Relaxed structures from a DFT study of Fe on Ga's site at the Ga core of the 30° Shockley partial in GaAs (F-43m)

They can include metastable forms and reference structures, such as a clean host or a free molecule. Learned potentials proposed many of the starting structures, and made any amorphous part.

The defect in the dipole's cell (As288FeGa287, net moment 5 μB), relaxed in r2SCAN:
576
Lattice="21.4436 -19.6645 0.9696 20.3312 19.6645 -0.8532 0 0 16.0337" pbc="T T T"
As 12.495 9.408 -0.358
Ga 28.723 10.224 -0.288
As 17.197 6.133 -0.182
As 24.151 6.122 -0.152
Ga 19.517 6.942 -0.15
Ga 26.457 6.937 -0.206
As 19.489 9.395 -0.163
As 26.426 9.389 -0.21
Ga 14.83 10.216 -0.232
Ga 21.806 10.207 -0.158
As 14.856 12.676 -0.205
Ga 24.115 13.478 -0.151
As 21.914 2.851 -0.07
Ga 17.262 3.682 -0.117
Ga 24.22 3.669 -0.097
As 21.806 12.662 -0.123
Ga 17.187 13.488 -0.132
As 24.138 15.932 -0.076
Ga 22.028 0.399 0.048
As 17.252 15.944 -0.048
Ga 19.582 16.778 -0.021
As 12.97 -0.456 0.143
Ga 15.216 0.414 0.054
Ga 26.869 -2.841 0.246
Ga 12.989 -2.918 0.288
As 29.295 -6.935 0.405
As 31.64 -3.583 0.405
Ga 10.731 -6.306 0.469
Ga 31.622 -6.065 0.5
As 10.758 -3.896 0.476
As 8.393 -7.007 0.595
Ga 6.101 -2.9 0.719
Ga 33.996 -2.81 0.86
As 6.14 -0.426 0.859
Ga 3.902 0.444 0.966
As 41.222 -0.423 1.098
Ga 38.932 0.412 1.157
As 4.22 2.886 1.203
As 34.149 -0.366 1.266
Ga 6.581 3.688 1.267
As 6.636 6.146 1.37
Ga 34.481 3.745 1.499
As 34.524 6.188 1.532
Ga 8.982 6.931 1.558
Ga 11.329 10.254 1.62
As 11.428 2.81 1.684
As 32.181 2.99 1.666
As 13.69 6.131 1.723
Ga 29.908 6.994 1.666
As 29.892 9.434 1.692
As 9.583 -0.621 1.764
Ga 13.744 3.675 1.799
Ga 27.683 3.674 1.837
As 27.622 6.133 1.788
Ga 16.018 6.946 1.807
As 16.002 9.402 1.786
As 22.962 9.389 1.842
Ga 18.327 10.214 1.838
Ga 25.271 10.202 1.803
As 25.264 12.653 1.834
As 30.004 -0.437 1.945
As 18.434 2.857 1.912
As 25.384 2.853 1.91
Ga 20.747 3.671 1.921
As 20.68 6.123 1.863
Ga 22.993 6.936 1.852
As 18.34 12.67 1.874
Ga 20.66 13.488 1.892
Ga 25.518 0.397 2.008
As 20.71 15.943 1.976
Ga 23.026 16.775 1.957
As 16.279 -0.415 2.115
As 23.216 -0.421 2.052
Ga 11.767 0.396 2.076
Ga 18.577 0.408 2.071
As 18.729 -16.789 2.205
Ga 21.041 -15.957 2.174
As 21.106 -13.502 2.25
As 21.044 -3.686 2.192
Ga 16.41 -2.868 2.218
Ga 23.357 -2.87 2.194
Ga 16.496 -12.671 2.309
Ga 23.425 -12.683 2.261
As 16.501 -10.22 2.334
As 23.449 -10.227 2.29
Ga 18.81 -9.406 2.29
Ga 25.774 -9.413 2.334
As 18.79 -6.953 2.274
As 25.768 -6.957 2.309
Ga 21.102 -6.138 2.258
As 14.118 -3.704 2.307
As 28.058 -3.68 2.29
Ga 14.157 -6.159 2.352
Ga 28.094 -6.135 2.382
Ga 9.557 -3.01 2.408
Ga 30.386 -2.831 2.351
Ga 32.143 0.644 2.358
As 30.449 -10.257 2.486
Ga 11.876 -9.442 2.465
As 11.862 -6.999 2.495
As 32.793 -6.935 2.539
Ga 7.234 -6.201 2.614
As 7.252 -3.756 2.669
Ga 7.494 0.415 2.746
Ga 35.135 -6.15 2.757
As 35.191 -3.692 2.841
Ga 37.545 -2.889 2.935
As 2.833 -0.424 2.975
Ga 0.548 0.421 3.034
As 37.782 -0.435 3.141
Ga 35.497 0.37 3.229
As 7.796 2.829 3.26
As 35.614 2.857 3.452
Ga 10.17 3.588 3.61
As 10.164 6.073 3.596
Ga 33.377 6.988 3.557
Ga 31.077 3.844 3.68
As 31.048 6.26 3.675
Ga 12.493 6.932 3.701
As 12.495 9.406 3.652
Ga 28.737 10.222 3.716
As 14.928 2.854 3.847
As 28.837 2.855 3.835
As 17.191 6.126 3.827
Ga 26.465 6.945 3.798
As 19.49 9.394 3.844
As 26.433 9.398 3.796
Ga 14.827 10.221 3.778
As 14.847 12.683 3.806
As 21.918 2.853 3.935
Ga 17.255 3.672 3.896
Ga 24.222 3.669 3.907
As 24.159 6.124 3.854
Ga 19.513 6.939 3.859
Ga 21.808 10.21 3.85
As 21.817 12.667 3.884
Ga 17.18 13.489 3.881
Ga 24.131 13.487 3.856
As 24.182 15.947 3.929
Ga 22.061 0.403 4.047
Ga 28.909 0.373 3.986
As 17.234 15.945 3.972
Ga 19.562 16.776 3.993
As 19.767 -0.418 4.067
As 26.622 -0.426 4.06
Ga 15.058 0.41 4.089
As 22.183 -16.782 4.171
Ga 17.576 -15.964 4.226
Ga 24.512 -15.952 4.184
As 17.578 -3.69 4.219
As 24.531 -3.693 4.223
Ga 19.88 -2.869 4.187
As 12.734 -0.435 4.199
As 17.638 -13.505 4.296
As 24.583 -13.497 4.269
Ga 19.948 -12.683 4.263
Ga 26.915 -12.684 4.333
As 19.965 -10.227 4.292
Ga 15.349 -9.413 4.35
Ga 22.281 -9.411 4.29
As 15.328 -6.964 4.34
As 22.265 -6.957 4.272
Ga 17.632 -6.142 4.28
Ga 24.586 -6.145 4.297
Ga 12.941 -2.885 4.3
Ga 26.85 -2.869 4.256
As 13.049 -10.241 4.436
As 26.95 -10.223 4.353
As 29.298 -6.935 4.413
As 31.666 -3.596 4.417
Ga 29.285 -9.408 4.463
Ga 10.672 -6.143 4.486
Ga 31.631 -6.076 4.509
As 10.638 -3.662 4.5
As 8.385 -6.994 4.603
Ga 6.17 -2.902 4.722
As 6.416 -0.437 4.817
Ga 34.042 -2.849 4.853
Ga 4.09 0.417 4.937
Ga 32.235 0.647 4.863
As 41.15 -0.424 5.125
Ga 38.861 0.416 5.196
As 4.249 2.874 5.202
As 34.367 -0.43 5.258
Ga 6.596 3.678 5.261
As 6.647 6.139 5.366
Ga 34.509 3.751 5.478
As 34.533 6.192 5.54
As 32.224 2.975 5.628
Ga 8.987 6.931 5.56
Ga 11.329 10.254 5.629
As 11.386 2.786 5.715
As 13.678 6.114 5.737
Ga 29.902 7.004 5.705
As 29.89 9.441 5.712
Ga 13.724 3.651 5.817
Ga 27.67 3.68 5.824
As 27.617 6.136 5.796
Ga 16.01 6.936 5.815
As 15.998 9.395 5.791
As 22.961 9.386 5.85
Ga 18.325 10.208 5.845
Ga 25.27 10.196 5.812
As 25.258 12.646 5.848
As 18.44 2.857 5.918
As 25.374 2.854 5.92
Ga 20.751 3.671 5.929
As 20.683 6.123 5.869
Ga 22.995 6.934 5.858
As 18.343 12.665 5.878
Ga 20.663 13.487 5.896
As 30.236 -0.358 5.956
Ga 18.595 0.408 6.044
As 20.718 15.943 5.973
Ga 23.033 16.781 5.95
As 16.304 -0.421 6.062
As 23.192 -0.424 6.079
Ga 25.481 0.4 6.051
As 18.714 -16.786 6.217
Ga 21.03 -15.955 6.185
As 21.04 -3.687 6.207
Ga 16.412 -2.873 6.211
Ga 23.352 -2.874 6.207
As 21.1 -13.5 6.26
Ga 16.502 -12.667 6.316
Ga 23.42 -12.676 6.271
As 16.503 -10.218 6.346
As 23.45 -10.221 6.298
Ga 18.811 -9.405 6.302
Ga 25.776 -9.406 6.345
As 18.788 -6.953 6.288
As 25.775 -6.948 6.317
Ga 14.162 -6.162 6.346
Ga 21.099 -6.14 6.271
As 14.12 -3.709 6.285
As 28.075 -3.661 6.294
Ga 30.401 -2.791 6.329
Ga 11.627 0.385 6.273
Ga 11.877 -9.445 6.439
As 11.866 -7.003 6.436
Ga 28.104 -6.122 6.388
As 30.451 -10.259 6.493
As 32.792 -6.936 6.553
Ga 7.229 -6.214 6.632
Ga 9.524 -3.008 6.625
As 7.226 -3.773 6.715
Ga 35.131 -6.147 6.777
As 35.177 -3.688 6.878
As 2.87 -0.416 6.913
Ga 7.351 0.436 6.947
Ga 37.527 -2.878 6.956
Ga 0.58 0.422 6.989
As 37.702 -0.417 7.195
As 9.517 -0.615 7.255
Ga 35.406 0.446 7.32
As 7.758 2.855 7.288
As 35.598 2.902 7.474
Ga 10.148 3.605 7.632
As 10.155 6.084 7.607
Ga 33.371 6.993 7.564
Ga 31.084 3.727 7.669
As 31.069 6.18 7.673
Ga 12.489 6.934 7.711
As 12.495 9.407 7.661
Ga 28.723 10.223 7.728
As 28.812 2.885 7.837
As 17.197 6.133 7.835
Ga 26.458 6.935 7.809
As 26.427 9.387 7.806
Ga 14.83 10.216 7.785
As 14.856 12.676 7.812
Ga 28.995 0.441 7.919
As 14.95 2.853 7.854
As 21.914 2.851 7.947
Ga 17.263 3.682 7.901
Ga 24.22 3.668 7.92
As 24.152 6.121 7.865
Ga 19.518 6.942 7.867
As 19.489 9.395 7.854
Ga 21.806 10.207 7.859
As 21.806 12.662 7.894
Ga 17.188 13.488 7.884
Ga 24.116 13.477 7.865
As 24.138 15.932 7.941
As 26.698 -0.411 8.038
As 17.252 15.944 7.969
Ga 19.583 16.778 7.996
As 19.726 -0.416 8.085
Ga 15.217 0.414 8.072
Ga 22.028 0.399 8.067
As 22.192 -16.783 8.17
Ga 17.577 -15.958 8.243
Ga 24.52 -15.954 8.181
As 17.562 -3.685 8.23
As 24.542 -3.684 8.229
Ga 19.867 -2.867 8.197
As 12.971 -0.456 8.16
As 17.638 -13.501 8.307
As 24.587 -13.499 8.268
Ga 19.948 -12.682 8.274
Ga 26.921 -12.694 8.335
As 19.969 -10.226 8.301
Ga 22.284 -9.408 8.3
As 22.272 -6.953 8.28
Ga 17.62 -6.139 8.291
Ga 24.593 -6.139 8.304
Ga 12.989 -2.918 8.305
Ga 26.862 -2.859 8.259
As 13.028 -10.221 8.445
As 26.951 -10.23 8.359
Ga 15.338 -9.412 8.359
As 15.313 -6.959 8.352
As 29.294 -6.937 8.422
As 31.643 -3.587 8.42
Ga 29.284 -9.41 8.47
Ga 10.731 -6.306 8.486
Ga 31.623 -6.068 8.517
As 10.759 -3.896 8.493
As 8.393 -7.008 8.611
Ga 6.101 -2.9 8.736
Ga 34.001 -2.809 8.876
As 6.14 -0.426 8.876
Ga 3.902 0.444 8.982
As 41.223 -0.422 9.113
Ga 38.932 0.413 9.171
As 4.219 2.886 9.22
As 34.166 -0.366 9.285
Ga 6.581 3.688 9.284
As 6.636 6.146 9.387
Ga 34.489 3.748 9.517
As 34.527 6.19 9.549
Ga 8.982 6.932 9.576
Ga 11.328 10.256 9.638
As 11.428 2.81 9.701
As 32.189 2.998 9.685
As 13.69 6.131 9.741
Ga 29.909 6.995 9.686
As 29.892 9.434 9.709
As 9.583 -0.621 9.781
Ga 13.744 3.675 9.816
As 27.622 6.135 9.804
Ga 16.019 6.946 9.824
As 16.002 9.403 9.803
Ga 25.271 10.202 9.819
As 18.435 2.857 9.929
As 25.384 2.855 9.929
Ga 20.748 3.67 9.94
Ga 27.68 3.679 9.866
As 20.681 6.123 9.879
Ga 22.993 6.935 9.87
As 22.962 9.389 9.859
Ga 18.327 10.214 9.855
As 18.34 12.67 9.891
As 25.264 12.653 9.851
Ga 20.66 13.488 9.909
As 30.042 -0.407 9.975
Ga 25.525 0.403 10.035
As 20.71 15.944 9.993
Ga 23.026 16.775 9.974
As 16.28 -0.415 10.133
As 23.223 -0.42 10.07
Ga 11.767 0.396 10.093
Ga 18.579 0.408 10.09
As 18.729 -16.788 10.221
Ga 21.041 -15.957 10.19
As 21.045 -3.685 10.21
Ga 16.411 -2.868 10.235
Ga 23.358 -2.87 10.213
As 21.106 -13.502 10.267
Ga 16.498 -12.669 10.326
Ga 23.425 -12.683 10.278
As 23.45 -10.227 10.307
Ga 18.811 -9.405 10.307
As 18.79 -6.952 10.291
As 25.768 -6.956 10.326
Ga 21.102 -6.137 10.276
As 14.118 -3.704 10.324
As 28.053 -3.678 10.307
Ga 30.373 -2.819 10.346
As 16.503 -10.219 10.351
Ga 25.774 -9.413 10.351
Ga 14.157 -6.158 10.369
Ga 28.094 -6.133 10.399
Ga 9.557 -3.01 10.425
Ga 32.173 0.655 10.37
As 30.449 -10.257 10.504
Ga 11.877 -9.441 10.482
As 11.863 -6.998 10.512
As 32.793 -6.932 10.557
Ga 7.235 -6.201 10.63
As 7.252 -3.756 10.686
Ga 35.136 -6.15 10.774
Ga 7.494 0.415 10.763
As 35.191 -3.693 10.859
Ga 37.546 -2.889 10.952
As 2.832 -0.424 10.991
Ga 0.547 0.421 11.051
As 37.791 -0.436 11.158
Ga 35.51 0.369 11.251
As 7.796 2.828 11.277
As 35.616 2.857 11.471
Ga 10.17 3.588 11.626
As 10.164 6.073 11.613
Ga 33.379 6.989 11.574
Ga 31.083 3.845 11.704
As 31.051 6.261 11.693
Ga 12.493 6.932 11.718
As 12.495 9.407 11.669
Ga 28.737 10.223 11.733
As 17.191 6.126 11.844
Ga 26.464 6.949 11.813
As 26.432 9.4 11.813
Ga 14.827 10.221 11.794
As 14.847 12.684 11.823
As 14.928 2.854 11.864
As 28.84 2.867 11.86
Ga 17.255 3.672 11.913
Ga 24.224 3.67 11.929
As 24.16 6.124 11.871
Ga 19.513 6.939 11.876
As 19.491 9.394 11.861
Ga 21.808 10.21 11.867
As 21.817 12.667 11.901
Ga 17.179 13.489 11.898
Ga 24.131 13.487 11.873
As 24.182 15.947 11.946
Ga 28.922 0.388 12.007
As 21.921 2.854 11.953
As 17.234 15.945 11.99
Ga 19.561 16.776 12.011
As 19.773 -0.417 12.085
As 26.636 -0.419 12.085
Ga 15.058 0.41 12.106
Ga 22.069 0.403 12.067
As 22.183 -16.782 12.188
Ga 17.577 -15.963 12.244
Ga 24.512 -15.951 12.201
As 17.58 -3.689 12.236
As 24.535 -3.689 12.241
Ga 19.882 -2.868 12.205
As 12.734 -0.435 12.216
As 17.639 -13.504 12.313
As 24.584 -13.496 12.286
Ga 19.949 -12.682 12.28
As 19.966 -10.226 12.309
Ga 22.282 -9.409 12.307
As 22.267 -6.955 12.289
Ga 17.633 -6.141 12.297
Ga 24.588 -6.142 12.315
Ga 12.941 -2.884 12.317
Ga 26.853 -2.862 12.278
Ga 26.916 -12.683 12.35
As 26.951 -10.221 12.37
Ga 15.35 -9.412 12.367
As 15.329 -6.963 12.357
As 29.299 -6.931 12.43
As 31.658 -3.578 12.425
As 13.051 -10.24 12.453
Ga 29.285 -9.404 12.48
Ga 10.672 -6.142 12.503
Ga 31.628 -6.063 12.523
As 10.638 -3.662 12.517
As 8.385 -6.993 12.619
Ga 6.17 -2.902 12.738
As 6.416 -0.437 12.834
Ga 34.041 -2.845 12.869
Ga 32.26 0.639 12.854
Ga 4.089 0.417 12.954
As 41.151 -0.424 13.144
Ga 38.863 0.416 13.216
As 4.248 2.874 13.218
As 34.384 -0.432 13.28
Ga 6.596 3.678 13.277
As 6.647 6.14 13.383
Ga 34.506 3.751 13.496
As 32.227 2.965 13.648
As 34.534 6.192 13.557
Ga 8.987 6.931 13.577
Ga 11.328 10.258 13.645
As 11.386 2.786 13.732
Ga 29.903 7.007 13.723
As 29.89 9.443 13.729
Ga 13.724 3.651 13.834
As 13.678 6.114 13.753
As 27.616 6.146 13.812
Ga 16.01 6.937 13.832
As 15.998 9.395 13.808
Ga 25.27 10.197 13.829
As 18.44 2.857 13.935
As 25.381 2.855 13.94
Ga 20.751 3.671 13.946
Ga 27.674 3.693 13.851
As 20.683 6.123 13.886
Ga 22.995 6.934 13.875
As 22.961 9.387 13.867
Ga 18.326 10.208 13.862
As 25.258 12.647 13.865
As 18.343 12.665 13.895
Ga 20.663 13.487 13.913
As 30.262 -0.319 13.985
As 20.717 15.943 13.99
Ga 23.033 16.781 13.967
As 16.304 -0.421 14.079
As 23.205 -0.42 14.1
Ga 18.596 0.408 14.06
Ga 25.503 0.401 14.087
As 18.714 -16.786 14.235
Ga 21.03 -15.954 14.203
As 21.044 -3.685 14.225
Ga 16.412 -2.873 14.228
Ga 23.356 -2.87 14.226
As 21.101 -13.499 14.277
Ga 16.503 -12.666 14.333
Ga 23.421 -12.675 14.288
As 23.451 -10.219 14.315
Ga 18.812 -9.404 14.319
As 18.789 -6.951 14.305
As 25.778 -6.944 14.334
Ga 21.101 -6.138 14.288
As 14.12 -3.709 14.302
As 28.08 -3.651 14.314
Ga 30.403 -2.764 14.347
Ga 11.627 0.385 14.29
As 16.504 -10.217 14.363
Ga 25.778 -9.403 14.362
Ga 14.162 -6.161 14.362
Ga 28.107 -6.114 14.406
As 30.451 -10.257 14.509
Ga 11.877 -9.444 14.456
As 11.866 -7.003 14.453
As 32.789 -6.931 14.567
Ga 7.229 -6.214 14.649
Ga 9.524 -3.008 14.642
As 7.226 -3.773 14.732
Ga 35.13 -6.146 14.794
As 35.174 -3.688 14.895
As 2.87 -0.416 14.93
Ga 37.525 -2.877 14.974
Ga 0.58 0.422 15.007
Ga 7.351 0.436 14.964
As 37.703 -0.417 15.216
As 9.517 -0.614 15.272
Ga 35.406 0.445 15.343
As 7.758 2.855 15.305
As 35.597 2.902 15.493
Ga 10.149 3.605 15.649
As 10.155 6.084 15.624
Ga 33.371 6.992 15.58
Ga 31.07 3.721 15.681
As 31.068 6.178 15.688
Ga 12.489 6.935 15.727
As 28.805 2.848 15.847
Fe 29.047 0.432 15.939
As 14.949 2.853 15.87
As 19.725 -0.416 16.101
As 26.749 -0.386 16.071
As 22.192 -16.783 16.187
Ga 24.521 -15.954 16.198
As 17.562 -3.685 16.246
As 24.548 -3.679 16.247
Ga 19.867 -2.867 16.213
Ga 17.576 -15.958 16.261
As 17.638 -13.501 16.325
As 24.587 -13.499 16.285
Ga 19.949 -12.681 16.291
As 19.97 -10.225 16.318
Ga 22.286 -9.406 16.317
As 22.275 -6.951 16.297
Ga 17.62 -6.139 16.307
Ga 24.596 -6.135 16.322
Ga 26.921 -12.694 16.351
As 26.952 -10.229 16.376
Ga 15.337 -9.412 16.376
As 15.313 -6.96 16.369
As 13.028 -10.222 16.461
Ga 29.284 -9.409 16.486
